Relaxed crystal structures

Hf3TiN (C2/m), relaxed in r2SCAN:
{"group": "C2/m", "cell": {"a": 7.312, "b": 9.829, "c": 5.978, "beta": 124.88}, "sites": [["Hf", "4i", 0.0684, 0, 0.3041], ["Hf", "8j", 0.2487, 0.2266, 0.7511], ["Ti", "4i", 0.4387, 0, 0.1839], ["N", "4i", 0.2558, 0, 0.7565]]}

Ti3SnN (Pm-3m), relaxed in r2SCAN:
{"group": "Pm-3m", "cell": {"a": 4.206}, "sites": [["Sn", "1a", 0, 0, 0], ["N", "1b", 0.5, 0.5, 0.5], ["Ti", "3c", 0, 0.5, 0.5]]}

Ti3SnN (P4/mmm), relaxed in PBEsol:
{"group": "P4/mmm", "cell": {"a": 4.237, "c": 4.007}, "sites": [["Ti", "1a", 0, 0, 0], ["Ti", "2e", 0, 0.5, 0.5], ["Sn", "1c", 0.5, 0.5, 0], ["N", "1b", 0, 0, 0.5]]}

YTi4N6 (C2), relaxed in r2SCAN:
{"group": "C2", "cell": {"a": 5.298, "b": 9.169, "c": 5.373, "beta": 108.97}, "sites": [["Y", "2a", 0, 0.1667, 0], ["Ti", "2a", 0, 0.8271, 0], ["Ti", "2b", 0, -0.009, 0.5], ["Ti", "2b", 0, 0.344, 0.5], ["Ti", "2b", 0, 0.6652, 0.5], ["N", "4c", 0.2481, 0.9958, 0.284], ["N", "4c", 0.2799, 0.3347, 0.2721], ["N", "4c", 0.2465, 0.6866, 0.269]]}

Ti3C2N (Immm), relaxed in r2SCAN:
{"group": "Immm", "cell": {"a": 3.035, "b": 4.291, "c": 9.117}, "sites": [["Ti", "2a", 0, 0, 0], ["Ti", "4i", 0, 0, 0.3326], ["C", "4j", 0.5, 0, 0.1672], ["N", "2d", 0.5, 0, 0.5]]}
